Relaxed structures: Pm-3m KMgF3(110) on Fm-3m ThO2(110)

1 cell of KMgF3(110) on 1 of ThO2(110), with [001] along [1-10]; the film is strained by +0.1% and +0.1% in the plane and +0.1% along its normal. The learned potential PET-MAD placed the film on the substrate, for up to three pairs of terminations. DFT then relaxed up to 6 Å on each side of the interface, with the rest of the substrate held and the rest of the film rigid, and the same atoms of each slab alone.

The interface (21 F, 7 K, 7 Mg, 20 O and 10 Th atoms), relaxed in r2SCAN+rVV10:
65
Lattice="3.9524 0 0 0 5.5896 0 0 0 53.76" pbc="T T F"
O 0 1.472 7.234
O 0 4.104 7.237
Th 1.982 2.789 7.34
Th 0.002 5.585 9.011
O 1.979 1.411 9.136
O 1.977 4.168 9.137
O 3.951 1.395 11.111
Th 1.978 2.793 11.13
O 3.952 4.188 11.109
Th 0 0 13.08
O 1.976 1.397 13.08
O 1.976 4.192 13.08
O 0 1.397 15.056
Th 1.976 2.795 15.056
O 0 4.192 15.056
Th 0 0 17.032
O 1.976 1.397 17.032
O 1.976 4.192 17.032
O 0 1.397 19.009
Th 1.976 2.795 19.009
O 0 4.192 19.009
Th 0 0.002 20.955
O 1.976 1.395 20.983
O 1.976 4.192 20.983
O 0 4.204 22.946
O 0 1.406 22.957
Th 1.976 2.804 23.028
Th 3.952 0.001 24.79
O 1.976 4.276 24.851
O 1.976 1.379 24.982
F 3.952 4.847 27.119
K 1.975 3.133 27.349
F 1.975 0.609 28.402
Mg 3.952 0.424 28.626
F 3.952 2.112 29.508
F 3.952 4.814 30.038
F 1.975 3.189 31.244
Mg 3.951 3.231 31.169
K 1.975 0.431 31.304
F 3.951 1.758 32.536
F 3.951 4.555 32.68
F 1.975 0.419 34.02
Mg 3.951 0.419 34.02
K 1.975 3.213 34.02
F 3.951 1.816 35.418
F 3.951 4.611 35.418
K 1.975 0.419 36.816
F 1.975 3.213 36.816
Mg 3.951 3.213 36.816
F 3.951 1.816 38.213
F 3.951 4.611 38.213
F 1.975 0.419 39.611
Mg 3.951 0.419 39.611
K 1.975 3.213 39.611
F 3.951 1.816 41.009
F 3.951 4.611 41.009
K 1.975 0.449 42.385
Mg 0 3.221 42.425
F 1.975 3.202 42.414
F 3.95 4.708 43.693
F 3.95 1.941 43.958
Mg 3.951 0.368 45.141
F 1.975 0.642 45.252
K 1.973 3.35 45.425
F 3.948 4.615 46.435

The strained slab of Pm-3m KMgF3(110) alone (21 F, 7 K and 7 Mg atoms), relaxed in r2SCAN+rVV10:
35
Lattice="3.9524 0 0 0 5.5896 0 0 0 33.6" pbc="T T F"
F 0.011 5.272 7.2
K 1.987 4.028 8.179
F 1.987 1.321 8.362
Mg 0.011 1.049 8.465
F 0.011 2.639 9.629
F 0.011 5.419 9.94
K 1.988 1.128 11.223
Mg 0.012 3.904 11.178
F 1.988 3.889 11.188
F 0.012 2.467 12.552
F 0.012 5.259 12.639
Mg 0.012 1.101 14.001
F 1.988 1.101 14.001
K 1.988 3.896 14.001
F 0.012 2.498 15.398
F 0.012 5.293 15.398
K 1.988 1.101 16.796
Mg 0.012 3.896 16.796
F 1.988 3.896 16.796
F 0.012 2.498 18.194
F 0.012 5.293 18.194
Mg 0.012 1.101 19.592
F 1.988 1.101 19.592
K 1.988 3.896 19.592
F 0.012 2.498 20.989
F 0.012 5.293 20.989
K 1.988 1.131 22.366
Mg 0.013 3.903 22.405
F 1.989 3.884 22.394
F 0.011 5.391 23.673
F 0.011 2.623 23.938
Mg 0.013 1.05 25.121
F 1.988 1.325 25.232
K 1.987 4.032 25.406
F 0.01 5.298 26.416
